Relaxed structures from a DFT study of these cases:
- a Si dangling bond (backed by two Si and one O) with added NH2 near the interface of HfO2 on Si(001)
- a Si dangling bond (backed by two Si and one O) near the interface of HfO2 on Si(001)

They can include metastable forms and reference structures, such as a clean host or a free molecule. Learned potentials proposed many of the starting structures, and made any amorphous part.

A periodic cell (H5Hf39NO90Si104, charge +2), relaxed in r2SCAN:
239
Lattice="10.8885 0 0 0 10.8885 0 -0.3885 -0.5417 31.6355" pbc="T T T"
O 1.321 9.345 0.157
O 1.181 4.139 0.279
Si 7.637 8.382 0.37
Si 0.153 10.477 0.381
Si 5.359 10.71 0.41
Si 2.404 3.072 0.521
Si 10.862 5.188 0.634
Si 7.444 3.179 0.713
Si 5.826 4.971 0.703
Si 2.389 8.213 0.661
Si 1.23 1.312 1.65
Si 9.321 9.478 1.675
Si 6.53 1.34 1.821
Si 9.293 4.026 1.906
Si 3.97 4.106 1.907
Si 1.136 6.746 1.946
Si 6.689 6.793 1.877
Si 3.922 9.499 1.853
Si 2.542 0.013 3.148
Si 8.005 -0.021 3.087
Si 10.721 2.599 3.117
Si 2.579 5.441 3.249
Si 5.273 8.123 3.204
Si 10.62 8.151 3.177
Si 5.211 2.658 3.26
Si 8.041 5.468 3.276
Si 9.341 1.308 4.507
Si 1.176 4.019 4.496
Si 6.612 4.067 4.546
Si 1.142 9.527 4.486
Si 6.65 9.521 4.498
Si 3.859 1.32 4.593
Si 3.897 6.81 4.593
Si 9.368 6.81 4.624
Si 5.274 -0.038 5.894
Si 10.684 -0.035 5.899
Si 2.509 2.698 5.927
Si 7.989 2.689 5.881
Si 5.252 5.419 5.928
Si 10.742 5.399 5.903
Si 2.501 8.173 5.895
Si 7.971 8.172 5.923
Si 9.342 4.059 7.23
Si 3.885 9.511 7.238
Si 1.139 1.34 7.253
Si 6.616 1.341 7.253
Si 3.876 4.064 7.276
Si 1.178 6.783 7.268
Si 6.609 6.803 7.255
Si 9.328 9.515 7.282
Si 2.524 -0.017 8.598
Si 5.249 2.697 8.635
Si 10.683 2.708 8.621
Si 7.987 5.433 8.591
Si 5.229 8.144 8.616
Si 10.688 8.136 8.642
Si 7.963 -0.015 8.654
Si 2.53 5.426 8.663
Si 6.621 4.098 9.943
Si 3.851 1.339 9.97
Si 9.332 1.365 9.982
Si 1.139 4.061 9.992
Si 3.899 6.794 9.998
Si 9.321 6.769 9.986
Si 1.18 9.515 9.959
Si 6.566 9.506 9.979
Si 10.723 0.004 11.327
Si 7.983 2.765 11.327
Si 7.911 8.108 11.335
Si 5.188 -0.029 11.357
Si 2.496 2.687 11.367
Si 5.269 5.418 11.357
Si 10.686 5.423 11.388
Si 2.528 8.161 11.352
Si 6.542 1.435 12.58
Si 9.325 9.495 12.56
Si 3.876 4.057 12.668
Si 1.205 6.78 12.699
Si 1.154 1.339 12.77
Si 9.329 4.077 12.763
Si 6.586 6.764 12.77
Si 3.842 9.501 12.762
Si 7.955 0.054 13.803
Si 10.655 8.157 13.964
Si 5.206 2.705 14.073
Si 2.605 5.426 14.093
Si 5.179 8.107 14.143
Si 2.501 -0.023 14.183
Si -0.174 2.737 14.16
Si 7.954 5.404 14.173
Si 6.635 9.625 15.136
Si 9.186 1.344 15.287
Si 9.427 6.773 15.403
Si 1.074 9.441 15.428
Si 3.926 1.323 15.513
Si 1.259 4.104 15.491
Si 6.493 4.074 15.486
Si 3.873 6.749 15.625
Si 8.07 8.37 16.451
Si 10.276 -0.255 16.574
Si 7.589 2.399 16.704
Si 1.944 7.647 16.674
Si 5.532 0.035 16.758
Si 0.303 5.873 16.752
Si 2.868 2.965 16.878
Si 5.1 5.216 17.093
O 9.138 9.504 17.183
O 6.599 1.199 17.282
O 6.922 7.661 17.298
O 3.994 4.02 17.505
H 8.826 4.094 17.594
O 4.983 9.939 17.94
O 10.553 0.434 18.032
N 8.288 3.318 17.974
H 2.156 8.074 18.073
O 2.3 2.286 18.233
O -0.044 5.375 18.238
O 5.703 5.749 18.504
H 8.879 2.797 18.616
Hf 5.966 7.98 19.067
Hf 9.225 10.224 19.345
O 7.727 8.957 19.383
Hf 1.003 1.388 19.493
O 1.672 10.289 19.528
O 3.907 7.883 19.56
Hf 3.677 9.999 19.714
O 10.552 2.817 19.785
O 8.593 6.11 19.831
O 8.105 0.923 19.876
O 4.346 1.051 19.934
O 6.005 2.971 20.088
Hf 10.129 4.844 20.051
Hf 3.974 3.153 20.274
O 10.124 8.722 20.307
Hf 6.872 4.896 20.442
O 2.506 4.539 20.495
O 5.507 9.695 20.599
O 6.538 7.081 20.726
O 10.498 0.357 20.799
Hf 6.268 0.868 20.788
O 8.566 3.786 20.837
O 4.847 5.035 21.048
O 2.105 1.961 21.076
Hf 3.353 6.598 21.139
Hf 8.397 7.824 21.168
Hf 9.231 1.975 21.462
Hf 0.87 9.563 21.49
O 0.402 5.271 21.575
O 1.546 7.636 21.576
O 2.96 10.053 21.629
O 7.663 9.893 21.854
O 7.318 1.896 22.215
O 4.055 2.872 22.28
Hf 1.705 3.802 22.329
O 4.45 7.658 22.313
O 9.176 6.342 22.399
O 6.917 4.946 22.498
O 5.245 0.434 22.639
O -0.175 2.813 22.576
Hf 3.205 0.835 22.77
Hf 5.717 9.102 22.761
O 3.069 5.441 22.939
O 10.221 8.736 22.86
Hf 0.195 6.766 23.016
Hf 5.048 4.536 23.238
O 7.445 7.958 23.22
O 1.109 -0.245 23.264
O 9.271 0.76 23.394
O 2.073 2.244 23.712
Hf 8.645 9.753 23.713
Hf 7.87 6.004 24.014
Hf 0.243 1.471 24.118
Hf 6.782 1.48 24.125
O 0.899 5.035 24.075
O 1.662 7.728 24.348
O 6 3.25 24.43
O 6.71 10.342 24.417
O 3.321 -0.278 24.502
O 5.759 5.994 24.516
O 4.995 8.587 24.749
O 9.959 6.652 24.836
Hf 2.647 5.996 24.965
O 3.686 4.245 25.095
O 8.573 4.419 25.211
Hf 1.676 9.566 25.283
O 5.138 1.319 25.586
O 0.281 2.86 25.558
O 8.903 9.621 25.699
O 0.755 0.393 25.814
O 8.021 1.514 25.759
Hf 10.543 4.803 25.775
O 7.68 7.054 25.826
Hf 4.796 10.261 25.909
Hf 5.704 7.252 26.097
Hf 4.409 2.994 26.402
O 3.689 6.841 26.495
O 1.435 5.669 26.557
Hf 9.431 7.771 26.573
O 0.377 8.697 26.748
Hf 7.822 3.294 26.847
O 3.072 9.481 26.8
O 5.96 4.193 26.898
O 6.257 9.199 27.046
Hf 8.039 -0.133 27.308
O 2.537 2.698 27.344
Hf 0.507 1.829 27.377
O 9.796 3.384 27.364
O 9.912 5.992 27.509
O 4.514 0.324 27.938
O 9.843 0.498 27.867
O 7.111 1.7 28.004
Hf 2.357 6.682 28.125
O 6.153 6.734 28.105
O 8.915 8.899 28.212
O 1.455 0.224 28.566
O 7.845 4.323 28.744
O 3.7 5.3 28.677
Hf -0.047 9.721 28.688
O 4.757 2.957 28.77
Hf 3.144 9.936 28.823
Hf 5.881 4.894 28.875
Hf 10.115 4.631 29.018
O 1.665 8.472 29.021
O 0.559 2.986 29.098
Hf 2.537 3.633 29.148
O 6.958 -0.44 29.192
O 1.224 5.379 29.191
O 4.409 8.446 29.244
Hf 6.389 8.483 29.162
Hf 5.658 1.169 29.267
O 7.498 7.356 30.488
O 10.2 10.244 30.509
O 4.428 -0.029 30.64
O 2.794 2.438 30.739
O 5.361 4.876 30.794
H 7.282 2.299 30.875
O 9.766 5.128 30.911
H 2.658 6.99 31.149
O 6.094 9.023 31.589

A periodic cell (H5Hf39NO90Si104), relaxed in r2SCAN:
239
Lattice="10.8885 0 0 0 10.8885 0 -0.3885 -0.5417 31.6355" pbc="T T T"
O 1.318 9.342 0.155
O 1.185 4.141 0.269
Si 7.633 8.376 0.38
Si 0.153 10.478 0.395
Si 5.352 10.701 0.42
Si 2.402 3.071 0.537
Si 10.865 5.187 0.647
Si 7.437 3.175 0.727
Si 5.822 4.971 0.718
Si 2.383 8.214 0.681
Si 1.228 1.311 1.67
Si 9.317 9.476 1.686
Si 6.524 1.333 1.83
Si 9.295 4.024 1.914
Si 3.966 4.107 1.921
Si 6.686 6.792 1.891
Si 3.918 9.497 1.872
Si 1.132 6.744 1.965
Si 8.002 -0.022 3.1
Si 10.716 2.6 3.135
Si 2.54 0.013 3.167
Si 5.271 8.122 3.221
Si 10.617 8.15 3.192
Si 5.206 2.655 3.271
Si 2.577 5.441 3.267
Si 8.042 5.467 3.286
Si 9.341 1.303 4.53
Si 1.178 4.014 4.522
Si 1.143 9.522 4.51
Si 6.653 9.516 4.519
Si 3.862 1.316 4.617
Si 6.614 4.061 4.561
Si 3.899 6.805 4.616
Si 9.37 6.803 4.645
Si 5.277 -0.041 5.909
Si 10.684 -0.038 5.912
Si 2.511 2.694 5.943
Si 7.989 2.688 5.893
Si 5.256 5.414 5.941
Si 10.744 5.399 5.919
Si 2.503 8.169 5.91
Si 7.973 8.168 5.936
Si 1.145 1.331 7.278
Si 6.624 1.334 7.278
Si 3.885 4.056 7.303
Si 9.347 4.052 7.253
Si 1.186 6.776 7.296
Si 6.617 6.795 7.278
Si 3.892 9.503 7.262
Si 9.336 9.505 7.306
Si 2.531 -0.022 8.609
Si 5.258 2.689 8.649
Si 10.687 2.701 8.631
Si 7.995 5.429 8.601
Si 5.235 8.136 8.628
Si 7.972 -0.022 8.662
Si 2.539 5.422 8.675
Si 10.694 8.131 8.653
Si 3.863 1.326 9.996
Si 9.343 1.353 10.005
Si 1.149 4.049 10.013
Si 6.638 4.089 9.967
Si 3.913 6.783 10.027
Si 9.332 6.759 10.011
Si 1.194 9.505 9.982
Si 6.578 9.496 10
Si 10.737 -0.006 11.333
Si 7.997 2.755 11.334
Si 7.921 8.099 11.339
Si 5.203 -0.037 11.363
Si 2.503 2.679 11.369
Si 5.282 5.407 11.368
Si 10.699 5.414 11.393
Si 2.543 8.154 11.361
Si 6.559 1.425 12.604
Si 9.33 9.493 12.576
Si 3.886 4.042 12.689
Si 1.217 6.774 12.719
Si 1.168 1.331 12.789
Si 9.344 4.065 12.782
Si 6.599 6.753 12.79
Si 3.862 9.491 12.784
Si 7.969 0.05 13.796
Si 10.664 8.148 13.956
Si 5.208 2.691 14.072
Si 2.619 5.419 14.091
Si 5.2 8.1 14.148
Si 2.518 -0.028 14.186
Si -0.155 2.729 14.168
Si 7.971 5.393 14.173
Si 6.672 9.612 15.157
Si 9.198 1.331 15.3
Si 9.45 6.762 15.417
Si 1.086 9.431 15.428
Si 1.291 4.093 15.519
Si 6.503 4.057 15.495
Si 3.943 1.307 15.552
Si 3.889 6.736 15.639
Si 8.106 8.354 16.43
Si 10.299 -0.265 16.563
Si 7.597 2.386 16.697
Si 0.323 5.862 16.739
Si 1.952 7.633 16.665
Si 5.556 0.023 16.753
Si 2.897 2.958 16.888
Si 5.118 5.207 17.086
O 9.168 9.493 17.207
O 6.616 1.188 17.313
O 6.973 7.655 17.321
O 4.023 4.01 17.563
H 8.809 4.103 17.563
O 10.576 0.435 18.031
N 8.29 3.329 17.974
O 5.018 9.926 17.968
H 2.147 8.065 18.067
O -0.029 5.385 18.245
O 2.345 2.309 18.284
O 5.729 5.748 18.506
H 8.924 2.814 18.58
Hf 5.978 7.983 19.031
Hf 9.236 10.22 19.326
O 7.723 8.974 19.409
Hf 1.008 1.383 19.476
O 1.684 10.288 19.54
O 3.916 7.883 19.567
Hf 3.692 9.995 19.705
O 10.562 2.816 19.791
O 8.603 6.121 19.845
O 8.115 0.915 19.886
O 4.341 1.053 19.95
Hf 10.14 4.846 20.031
O 5.996 2.971 20.091
Hf 3.958 3.157 20.216
O 10.122 8.727 20.318
Hf 6.87 4.904 20.407
O 2.499 4.547 20.493
O 5.501 9.71 20.628
O 6.537 7.088 20.714
O 10.506 0.358 20.799
Hf 6.271 0.88 20.784
O 8.566 3.792 20.824
O 4.843 5.043 21.027
O 2.096 1.96 21.079
Hf 3.362 6.604 21.129
Hf 8.386 7.823 21.162
Hf 9.236 1.984 21.446
Hf 0.876 9.571 21.488
O 0.396 5.271 21.577
O 1.547 7.639 21.578
O 2.966 10.057 21.635
O 7.645 9.904 21.883
O 7.329 1.906 22.212
O 4.039 2.891 22.252
Hf 1.714 3.801 22.316
O 4.456 7.654 22.318
O 9.176 6.353 22.414
O 6.913 4.962 22.482
O -0.172 2.814 22.578
O 5.254 0.464 22.65
Hf 3.213 0.855 22.749
Hf 5.713 9.112 22.759
O 3.072 5.443 22.938
O 10.227 8.744 22.878
Hf 0.197 6.768 23.013
Hf 5.048 4.537 23.212
O 7.435 7.957 23.225
O 1.111 -0.242 23.269
O 9.269 0.762 23.405
O 2.079 2.248 23.713
Hf 8.644 9.752 23.713
Hf 7.864 6.003 24.009
Hf 0.248 1.476 24.112
Hf 6.787 1.483 24.116
O 0.903 5.04 24.078
O 5.997 3.248 24.402
O 1.671 7.73 24.35
O 6.696 10.346 24.434
O 3.331 -0.266 24.496
O 5.756 5.987 24.519
O 9.966 6.654 24.843
O 4.99 8.583 24.757
Hf 2.652 5.995 24.963
O 3.684 4.242 25.1
O 8.573 4.42 25.217
Hf 1.684 9.575 25.273
O 5.145 1.33 25.601
O 0.282 2.864 25.558
O 8.888 9.621 25.706
O 0.761 0.4 25.814
O 8.016 1.514 25.768
Hf 10.547 4.808 25.778
O 7.682 7.053 25.828
Hf 4.803 10.266 25.905
Hf 5.707 7.251 26.098
Hf 4.404 2.996 26.41
O 3.694 6.837 26.5
O 1.44 5.673 26.561
Hf 9.436 7.775 26.572
O 0.374 8.71 26.735
O 3.074 9.488 26.796
Hf 7.827 3.289 26.854
O 5.965 4.182 26.901
O 6.254 9.194 27.055
Hf 8.036 -0.14 27.317
Hf 0.506 1.829 27.376
O 2.537 2.695 27.354
O 9.801 3.386 27.367
O 9.916 5.996 27.515
O 4.52 0.319 27.946
O 9.843 0.499 27.868
O 7.12 1.695 28.022
Hf 2.373 6.68 28.132
O 6.153 6.727 28.111
O 8.924 8.9 28.216
O 1.457 0.225 28.565
O 7.851 4.321 28.749
O 3.707 5.288 28.68
Hf -0.047 9.722 28.697
O 4.761 2.949 28.778
Hf 3.144 9.937 28.823
Hf 5.885 4.886 28.886
Hf 10.121 4.634 29.026
O 1.659 8.47 29.012
O 0.559 2.983 29.101
O 6.956 -0.451 29.198
Hf 2.535 3.626 29.163
O 1.232 5.377 29.192
O 4.384 8.419 29.229
Hf 6.37 8.474 29.179
Hf 5.663 1.163 29.282
O 7.491 7.351 30.491
O 10.21 10.248 30.514
O 4.423 -0.05 30.634
O 2.79 2.43 30.747
O 5.369 4.87 30.799
H 7.258 2.298 30.881
O 9.778 5.13 30.913
H 2.65 6.992 31.164
O 6.08 9.009 31.574

A periodic cell (H5Hf39NO90Si104), relaxed in r2SCAN:
239
Lattice="10.8885 0 0 0 10.8885 0 -0.3885 -0.5417 31.6355" pbc="T T T"
O 1.321 9.351 0.144
O 1.188 4.151 0.255
Si 7.635 8.382 0.369
Si 0.154 10.483 0.387
Si 5.354 10.71 0.412
Si 2.402 3.076 0.523
Si 10.866 5.193 0.636
Si 7.438 3.183 0.715
Si 5.82 4.976 0.711
Si 2.385 8.221 0.668
Si 1.23 1.317 1.658
Si 9.319 9.48 1.676
Si 6.53 1.339 1.821
Si 9.298 4.028 1.903
Si 3.966 4.108 1.911
Si 6.69 6.797 1.88
Si 3.921 9.502 1.86
Si 1.135 6.75 1.952
Si 8.006 -0.017 3.09
Si 10.72 2.606 3.123
Si 2.545 0.019 3.154
Si 5.276 8.127 3.209
Si 10.621 8.155 3.181
Si 5.21 2.659 3.261
Si 2.58 5.445 3.255
Si 8.046 5.473 3.275
Si 9.348 1.307 4.518
Si 1.183 4.019 4.51
Si 6.62 4.066 4.55
Si 1.149 9.527 4.498
Si 6.658 9.52 4.507
Si 3.867 1.318 4.606
Si 3.905 6.809 4.603
Si 9.375 6.807 4.634
Si 5.283 -0.038 5.897
Si 10.691 -0.034 5.901
Si 2.517 2.698 5.931
Si 7.996 2.692 5.88
Si 5.262 5.419 5.93
Si 10.75 5.402 5.907
Si 2.51 8.173 5.897
Si 7.979 8.172 5.924
Si 9.355 4.055 7.241
Si 3.899 9.506 7.25
Si 1.152 1.335 7.267
Si 6.633 1.335 7.263
Si 3.892 4.059 7.29
Si 1.195 6.779 7.283
Si 6.623 6.799 7.267
Si 9.343 9.509 7.293
Si 2.54 -0.019 8.595
Si 5.269 2.691 8.632
Si 10.696 2.706 8.62
Si 8.003 5.431 8.589
Si 5.242 8.14 8.618
Si 10.703 8.135 8.638
Si 7.98 -0.019 8.65
Si 2.547 5.426 8.662
Si 3.877 1.328 9.978
Si 9.351 1.357 9.992
Si 1.159 4.054 10.001
Si 6.648 4.088 9.952
Si 3.923 6.784 10.016
Si 9.343 6.762 9.995
Si 1.203 9.507 9.967
Si 6.588 9.498 9.99
Si 10.746 -0.003 11.316
Si 2.522 2.684 11.348
Si 8.007 2.758 11.324
Si 7.932 8.096 11.326
Si 2.55 8.156 11.348
Si 5.214 -0.031 11.352
Si 5.293 5.404 11.352
Si 10.709 5.42 11.381
Si 6.565 1.434 12.598
Si 9.339 9.495 12.56
Si 3.901 4.043 12.679
Si 1.225 6.779 12.711
Si 1.188 1.336 12.759
Si 9.353 4.073 12.771
Si 6.616 6.739 12.774
Si 3.872 9.493 12.768
Si 7.973 0.047 13.778
Si 10.667 8.153 13.945
Si -0.122 2.742 14.134
Si 5.224 2.704 14.076
Si 2.633 5.42 14.077
Si 5.213 8.088 14.116
Si 2.528 -0.019 14.165
Si 7.98 5.386 14.18
Si 6.677 9.593 15.13
Si 9.244 1.333 15.247
Si 9.459 6.765 15.411
Si 1.101 9.439 15.405
Si 3.95 1.309 15.536
Si 6.529 4.045 15.526
Si 1.305 4.098 15.509
Si 3.914 6.735 15.617
Si 8.115 8.358 16.421
Si 10.318 -0.256 16.542
Si 1.98 7.644 16.63
Si 5.551 -0.004 16.719
Si 7.654 2.342 16.654
Si 0.346 5.882 16.713
Si 2.912 2.962 16.879
Si 5.13 5.217 17.092
O 6.644 1.137 17.236
O 9.175 9.512 17.188
O 6.986 7.678 17.332
O 4.025 4.023 17.559
O 10.581 0.463 18.008
N 8.408 3.124 17.99
H 2.172 8.075 18.033
O 5.016 9.922 17.961
O 0.056 5.466 18.247
O 2.361 2.3 18.271
H 9.281 2.693 18.275
O 5.719 5.78 18.517
H 7.785 2.99 18.787
Hf 5.975 7.999 19.032
Hf 9.239 10.24 19.296
O 7.715 9.005 19.417
Hf 1.021 1.392 19.469
O 1.679 10.294 19.526
O 3.905 7.895 19.569
Hf 3.684 10.004 19.692
O 10.589 2.829 19.798
O 8.103 0.905 19.903
Hf 10.111 4.854 19.938
O 8.588 6.162 19.852
O 4.375 1.059 19.961
O 6.023 3.047 20.001
Hf 3.994 3.172 20.217
O 10.119 8.749 20.286
O 2.507 4.547 20.482
Hf 6.852 4.968 20.465
O 5.478 9.697 20.632
O 6.526 7.131 20.743
O 10.501 0.374 20.783
Hf 6.278 0.817 20.816
O 8.536 3.797 20.765
O 2.108 1.967 21.072
O 4.832 5.065 21.056
Hf 3.335 6.612 21.122
Hf 8.394 7.858 21.162
Hf 9.218 2.005 21.428
O 0.344 5.276 21.517
Hf 0.861 9.582 21.474
O 1.521 7.644 21.569
O 2.949 10.073 21.624
O 7.585 9.954 21.898
O 7.302 1.929 22.206
O 4.093 2.871 22.242
Hf 1.667 3.816 22.27
O 4.415 7.655 22.329
O 9.137 6.362 22.416
O 6.899 4.955 22.512
O -0.2 2.829 22.569
O 5.242 0.443 22.669
Hf 3.207 0.866 22.74
O 10.172 8.747 22.828
Hf 5.685 9.099 22.775
O 3.035 5.434 22.924
Hf 0.16 6.768 22.984
Hf 5.018 4.541 23.231
O 7.423 7.985 23.232
O 1.083 -0.245 23.264
O 9.255 0.778 23.389
O 2.063 2.269 23.678
Hf 8.619 9.776 23.714
O 0.864 5.054 24.047
Hf 7.844 6.026 24.021
Hf 0.237 1.487 24.096
Hf 6.763 1.499 24.114
O 1.635 7.744 24.331
O 5.981 3.266 24.434
O 3.309 -0.253 24.492
O 5.735 6.01 24.518
O 6.684 10.366 24.465
O 9.942 6.671 24.833
O 4.97 8.597 24.758
Hf 2.617 6.012 24.941
O 3.666 4.263 25.089
O 8.552 4.437 25.211
Hf 1.667 9.584 25.266
O 0.269 2.875 25.542
O 5.116 1.345 25.594
O 8.889 9.635 25.697
O 0.744 0.411 25.802
O 8.004 1.532 25.755
Hf 10.525 4.817 25.763
O 7.659 7.071 25.836
Hf 4.786 10.283 25.904
Hf 5.682 7.263 26.105
Hf 4.394 3.019 26.402
O 1.415 5.679 26.54
O 3.663 6.849 26.481
Hf 9.423 7.785 26.567
O 0.363 8.714 26.733
Hf 7.806 3.305 26.844
O 3.059 9.498 26.791
O 5.949 4.212 26.898
O 6.235 9.206 27.054
Hf 8.019 -0.125 27.302
O 2.521 2.711 27.341
Hf 0.491 1.841 27.363
O 9.783 3.395 27.352
O 9.898 6.004 27.504
O 4.503 0.331 27.941
O 9.827 0.512 27.858
O 7.098 1.709 28.004
Hf 2.345 6.69 28.116
O 6.13 6.744 28.112
O 8.906 8.914 28.207
O 1.441 0.237 28.554
O 7.835 4.332 28.742
O 3.686 5.304 28.667
Hf -0.062 9.736 28.687
O 4.746 2.965 28.764
Hf 3.13 9.946 28.817
Hf 5.869 4.902 28.883
Hf 10.101 4.641 29.015
O 1.646 8.48 29.004
O 0.541 2.993 29.089
O 6.946 -0.431 29.188
Hf 2.519 3.639 29.151
O 1.211 5.386 29.175
O 4.378 8.442 29.23
Hf 6.363 8.493 29.177
Hf 5.646 1.178 29.275
O 7.489 7.359 30.478
O 10.204 10.254 30.508
O 4.421 -0.034 30.632
O 2.784 2.436 30.729
O 5.351 4.877 30.794
H 7.256 2.305 30.869
O 9.772 5.135 30.905
H 2.649 7 31.149
O 6.083 9.019 31.561

A periodic cell (H5Hf39NO90Si104, charge +1, net moment 1 μB), relaxed in r2SCAN:
239
Lattice="10.8885 0 0 0 10.8885 0 -0.3885 -0.5417 31.6355" pbc="T T T"
O 1.321 9.354 0.148
O 1.186 4.152 0.262
Si 7.637 8.386 0.368
Si 0.153 10.485 0.385
Si 5.358 10.715 0.41
Si 2.401 3.078 0.52
Si 10.864 5.195 0.632
Si 7.44 3.185 0.712
Si 5.82 4.977 0.709
Si 2.386 8.222 0.662
Si 1.23 1.319 1.653
Si 9.32 9.482 1.675
Si 6.531 1.343 1.819
Si 9.296 4.03 1.901
Si 3.967 4.109 1.908
Si 1.135 6.752 1.946
Si 6.69 6.799 1.877
Si 3.922 9.504 1.853
Si 2.544 0.02 3.148
Si 8.006 -0.014 3.086
Si 10.72 2.607 3.118
Si 2.579 5.447 3.249
Si 5.275 8.129 3.204
Si 10.621 8.157 3.177
Si 5.211 2.662 3.259
Si 8.045 5.475 3.272
Si 9.348 1.309 4.511
Si 1.181 4.021 4.501
Si 6.619 4.069 4.545
Si 1.149 9.529 4.489
Si 6.657 9.522 4.499
Si 3.866 1.32 4.598
Si 3.904 6.811 4.594
Si 9.375 6.81 4.627
Si 5.281 -0.036 5.892
Si 10.69 -0.032 5.896
Si 2.515 2.7 5.925
Si 7.996 2.693 5.876
Si 5.26 5.422 5.925
Si 10.749 5.404 5.901
Si 2.509 8.176 5.891
Si 7.978 8.175 5.919
Si 9.355 4.057 7.232
Si 3.898 9.508 7.24
Si 1.151 1.338 7.256
Si 6.631 1.337 7.253
Si 3.89 4.062 7.279
Si 1.193 6.782 7.271
Si 6.622 6.802 7.258
Si 9.341 9.512 7.283
Si 2.537 -0.018 8.592
Si 7.977 -0.016 8.648
Si 5.266 2.694 8.627
Si 10.695 2.708 8.617
Si 8.001 5.433 8.585
Si 5.241 8.143 8.614
Si 10.701 8.137 8.634
Si 2.544 5.428 8.657
Si 6.643 4.09 9.942
Si 3.874 1.332 9.967
Si 9.349 1.36 9.982
Si 1.158 4.057 9.992
Si 3.919 6.787 10.003
Si 9.341 6.764 9.985
Si 1.199 9.509 9.958
Si 6.585 9.501 9.982
Si 10.741 0 11.315
Si 8.003 2.761 11.323
Si 5.29 5.408 11.35
Si 7.93 8.1 11.327
Si 2.546 8.158 11.345
Si 5.21 -0.029 11.351
Si 2.521 2.686 11.35
Si 10.705 5.423 11.381
Si 6.561 1.435 12.588
Si 9.341 9.493 12.554
Si 3.902 4.046 12.67
Si 1.224 6.777 12.702
Si 1.184 1.337 12.752
Si 9.349 4.076 12.763
Si 6.615 6.742 12.767
Si 3.867 9.495 12.757
Si 7.971 0.047 13.788
Si 10.667 8.154 13.952
Si -0.129 2.743 14.133
Si 5.228 2.707 14.08
Si 2.631 5.42 14.081
Si 5.207 8.09 14.115
Si 2.523 -0.02 14.164
Si 7.974 5.388 14.183
Si 6.662 9.597 15.122
Si 9.24 1.339 15.246
Si 9.451 6.768 15.406
Si 1.099 9.441 15.406
Si 3.945 1.313 15.518
Si 1.292 4.1 15.497
Si 6.527 4.051 15.526
Si 3.909 6.739 15.611
Si 8.102 8.365 16.435
Si 10.313 -0.252 16.549
Si 1.98 7.649 16.635
Si 5.541 -0.001 16.727
Si 7.652 2.346 16.664
Si 0.341 5.886 16.723
Si 2.901 2.962 16.877
Si 5.122 5.222 17.098
O 6.635 1.141 17.222
O 9.166 9.515 17.178
O 6.97 7.68 17.327
O 4.012 4.028 17.528
O 10.579 0.46 18.009
N 8.403 3.123 17.997
H 2.183 8.077 18.037
O 5.004 9.926 17.953
O 2.345 2.281 18.245
O 0.058 5.46 18.248
H 9.28 2.701 18.285
O 5.703 5.785 18.517
H 7.778 2.996 18.795
Hf 5.971 7.994 19.054
Hf 9.243 10.24 19.305
O 7.72 9.001 19.412
Hf 1.026 1.393 19.482
O 1.677 10.292 19.525
O 3.902 7.891 19.57
Hf 3.68 10.003 19.702
O 10.59 2.828 19.795
O 8.591 6.159 19.849
O 8.106 0.904 19.901
O 4.395 1.052 19.964
O 6.034 3.063 19.984
Hf 10.113 4.853 19.951
Hf 4.018 3.166 20.258
O 10.123 8.745 20.285
O 2.52 4.536 20.489
Hf 6.86 4.962 20.484
O 5.481 9.676 20.626
O 10.502 0.373 20.785
Hf 6.289 0.782 20.828
O 8.544 3.796 20.777
O 6.532 7.124 20.751
O 2.122 1.963 21.074
O 4.84 5.06 21.076
Hf 3.334 6.603 21.131
Hf 8.403 7.856 21.167
Hf 9.218 1.999 21.438
O 0.354 5.276 21.52
Hf 0.862 9.577 21.48
O 1.525 7.641 21.573
O 2.95 10.067 21.626
O 7.585 9.954 21.892
O 7.297 1.92 22.207
O 4.117 2.854 22.264
Hf 1.667 3.814 22.279
O 4.415 7.649 22.332
O 9.141 6.357 22.413
O 6.908 4.945 22.525
O -0.197 2.826 22.569
O 5.243 0.418 22.672
Hf 3.208 0.853 22.756
O 10.171 8.745 22.823
Hf 5.686 9.086 22.788
O 3.039 5.427 22.93
Hf 0.162 6.766 22.991
O 7.431 7.986 23.232
O 1.087 -0.246 23.264
Hf 5.026 4.539 23.252
O 9.26 0.776 23.384
O 2.065 2.266 23.68
Hf 8.62 9.776 23.72
O 0.865 5.05 24.049
Hf 7.852 6.026 24.027
Hf 0.238 1.484 24.101
Hf 6.761 1.497 24.12
O 1.635 7.74 24.335
O 3.306 -0.263 24.499
O 6 3.27 24.454
O 5.741 6.014 24.52
O 6.694 10.362 24.471
O 9.942 6.67 24.833
O 4.973 8.596 24.76
Hf 2.619 6.008 24.947
O 3.673 4.261 25.093
O 8.557 4.437 25.21
Hf 1.666 9.578 25.277
O 0.272 2.872 25.545
O 5.109 1.343 25.584
O 8.903 9.634 25.697
O 0.743 0.406 25.805
O 8.01 1.531 25.751
Hf 10.527 4.812 25.765
O 7.661 7.072 25.839
Hf 4.787 10.282 25.91
Hf 5.683 7.261 26.112
Hf 4.395 3.015 26.409
O 1.415 5.674 26.542
O 3.663 6.849 26.484
Hf 9.424 7.782 26.572
O 0.369 8.706 26.744
Hf 7.802 3.307 26.838
O 3.061 9.493 26.797
O 5.945 4.218 26.902
O 6.238 9.206 27.054
Hf 8.023 -0.122 27.3
O 2.521 2.712 27.343
Hf 0.491 1.839 27.367
O 9.779 3.392 27.351
O 9.898 6 27.504
O 4.502 0.335 27.938
O 9.827 0.51 27.861
O 7.093 1.711 27.993
Hf 2.339 6.689 28.117
O 6.132 6.746 28.116
O 8.904 8.913 28.208
O 1.441 0.236 28.557
O 7.834 4.331 28.741
O 3.683 5.309 28.672
Hf -0.061 9.735 28.689
O 4.745 2.968 28.765
Hf 3.132 9.946 28.82
Hf 5.869 4.905 28.883
Hf 10.095 4.637 29.014
O 1.651 8.481 29.013
O 0.539 2.993 29.09
O 6.95 -0.425 29.188
Hf 2.517 3.642 29.15
O 1.206 5.387 29.177
O 4.391 8.455 29.242
Hf 6.373 8.498 29.175
Hf 5.647 1.181 29.27
O 7.495 7.362 30.482
O 10.2 10.255 30.509
O 4.425 -0.023 30.636
O 2.784 2.439 30.73
O 5.347 4.88 30.795
H 7.264 2.307 30.869
O 9.766 5.135 30.906
H 2.651 6.999 31.146
O 6.09 9.027 31.57
